Relaxed structures: Ti3Pt2Zn

In Ti3Pt2Zn, one Ti atom in 12 (next to 6 Pt, 4 Ti and 2 Zn) was replaced by Mg or Mn. All runs used one cell of 24 atoms, in which the atoms and the lattice relaxed.

Ti3Pt2Zn (Pmma), spin-polarized, relaxed in r2SCAN:
{"group": "Pmma", "cell": {"a": 13.636, "b": 2.817, "c": 4.794}, "sites": [["Pt", "4j", 0.0881, 0.5, 0.1653], ["Ti", "2e", 0.25, 0, 0.02], ["Ti", "4i", 0.0801, 0, 0.6657], ["Zn", "2f", 0.25, 0.5, 0.5158]]}

Ti3Pt2Zn (Pmma), spin-polarized, relaxed in HSE06:
{"group": "Pmma", "cell": {"a": 13.643, "b": 2.805, "c": 4.809}, "sites": [["Pt", "4j", 0.0884, 0.5, 0.1622], ["Ti", "2e", 0.25, 0, 0.0146], ["Ti", "4i", 0.0791, 0, 0.6658], ["Zn", "2f", 0.25, 0.5, 0.5098]]}

Mg substituting for Ti (next to 6 Pt, 4 Ti and 2 Zn) in Ti3Pt2Zn (Pmma), 1 in 12, spin-polarized, relaxed in r2SCAN:
24
Lattice="0.0206 2.8402 4.7678 0.0206 -2.8402 4.7678 13.6593 0 0.0581" pbc="T T T"
Ti 3.404 0 0.218
Ti 7.942 0 1.616
Ti 12.534 0 1.609
Zn 3.433 -1.436 2.569
Zn 3.433 1.436 2.569
Mg 1.129 0 3.199
Ti 5.752 0 3.203
Pt 8.053 -1.421 4.006
Pt 12.458 -1.425 4.003
Pt 8.053 1.421 4.006
Pt 12.458 1.425 4.003
Ti 10.248 0 4.645
Ti 3.485 0 4.989
Pt 1.24 -1.419 5.538
Pt 1.24 1.419 5.538
Pt 5.654 -1.421 5.591
Pt 5.654 1.421 5.591
Ti 7.947 0 6.39
Ti 12.595 0 6.361
Zn 10.27 -1.404 7.067
Zn 10.27 1.404 7.067
Ti 1.079 0 7.908
Ti 5.774 0 7.987
Ti 10.301 0 9.451

Mg substituting for Ti (next to 6 Pt, 4 Ti and 2 Zn) in Ti3Pt2Zn (Pmma), 1 in 12, spin-polarized, relaxed in PBEsol:
24
Lattice="0.0363 2.8162 4.7214 0.0363 -2.8162 4.7214 13.5307 0 0.103" pbc="T T T"
Ti 3.369 0 0.141
Ti 7.873 0 1.671
Ti 12.427 0 1.667
Zn 3.41 -1.418 2.499
Zn 3.41 1.418 2.499
Mg 1.145 0 3.186
Ti 5.692 0 3.153
Pt 7.983 -1.406 4.003
Pt 12.352 -1.419 4.03
Pt 7.983 1.406 4.003
Pt 12.352 1.419 4.03
Ti 10.176 0 4.705
Ti 3.503 0 4.899
Pt 1.238 -1.41 5.498
Pt 5.631 -1.412 5.548
Pt 1.238 1.41 5.498
Pt 5.631 1.412 5.548
Ti 7.906 0 6.385
Ti 12.484 0 6.382
Zn 10.201 -1.419 7.055
Zn 10.201 1.419 7.055
Ti 1.118 0 7.811
Ti 5.733 0 7.896
Ti 10.183 0 9.384

Mg substituting for Ti (next to 6 Pt, 4 Ti and 2 Zn) in Ti3Pt2Zn (Pmma), 1 in 12, spin-polarized, relaxed in HSE06:
24
Lattice="0.0202 2.8258 4.7836 0.0202 -2.8258 4.7836 13.6803 0 0.0571" pbc="T T T"
Ti 3.409 0 0.207
Ti 7.938 0 1.622
Ti 12.577 0 1.627
Zn 3.438 -1.427 2.56
Zn 3.438 1.427 2.56
Mg 1.113 0 3.221
Ti 5.78 0 3.211
Pt 8.068 -1.415 4.031
Pt 12.464 -1.417 4.04
Pt 8.068 1.415 4.031
Pt 12.464 1.417 4.04
Ti 10.256 0 4.666
Ti 3.491 0 4.985
Pt 1.246 -1.413 5.544
Pt 1.246 1.413 5.544
Pt 5.662 -1.414 5.594
Pt 5.662 1.414 5.594
Ti 7.944 0 6.413
Ti 12.646 0 6.392
Zn 10.29 -1.396 7.098
Zn 10.29 1.396 7.098
Ti 1.056 0 7.926
Ti 5.794 0 8.008
Ti 10.307 0 9.484

Mn substituting for Ti (next to 6 Pt, 4 Ti and 2 Zn) in Ti3Pt2Zn (Pmma), 1 in 12, spin-polarized, relaxed in r2SCAN (doubtful):
24
Lattice="0.0103 2.8179 4.7801 0.0103 -2.8179 4.7801 13.6151 0 0.029" pbc="T T T"
Ti 3.388 0 0.121
Ti 7.911 0 1.603
Ti 12.515 0 1.601
Zn 3.394 -1.4 2.502
Zn 3.394 1.4 2.502
Mn 1.142 0 3.187
Ti 5.715 0 3.209
Pt 8.018 -1.409 4.002
Pt 12.437 -1.408 3.985
Pt 8.018 1.409 4.002
Pt 12.437 1.408 3.985
Ti 10.237 0 4.722
Ti 3.437 0 4.917
Pt 1.207 -1.404 5.56
Pt 5.619 -1.411 5.599
Pt 1.207 1.404 5.56
Pt 5.619 1.411 5.599
Ti 7.912 0 6.393
Ti 12.507 0 6.374
Zn 10.223 -1.417 7.113
Zn 10.223 1.417 7.113
Ti 1.095 0 7.942
Ti 5.719 0 7.994
Ti 10.257 0 9.485

Mn substituting for Ti (next to 6 Pt, 4 Ti and 2 Zn) in Ti3Pt2Zn (Pmma), 1 in 12, spin-polarized, relaxed in PBEsol:
24
Lattice="0.0017 2.7811 4.7408 0.0017 -2.7811 4.7408 13.4176 0 0.0047" pbc="T T T"
Ti 3.367 0 0.041
Ti 7.781 0 1.617
Ti 12.441 0 1.692
Mn 1.131 0 3.142
Ti 5.612 0 3.122
Pt 7.89 -1.389 3.968
Pt 12.266 -1.387 3.991
Pt 7.89 1.389 3.968
Pt 12.266 1.387 3.991
Ti 3.297 0 4.707
Ti 10.067 0 4.7
Pt 1.173 -1.386 5.526
Pt 5.52 -1.386 5.512
Pt 1.173 1.386 5.526
Pt 5.52 1.386 5.512
Ti 7.79 0 6.367
Ti 12.316 0 6.378
Zn 3.317 -1.381 7.123
Zn 10.08 -1.408 7.071
Zn 3.317 1.381 7.123
Zn 10.08 1.408 7.071
Ti 1.078 0 7.881
Ti 5.604 0 7.863
Ti 10.081 0 9.423
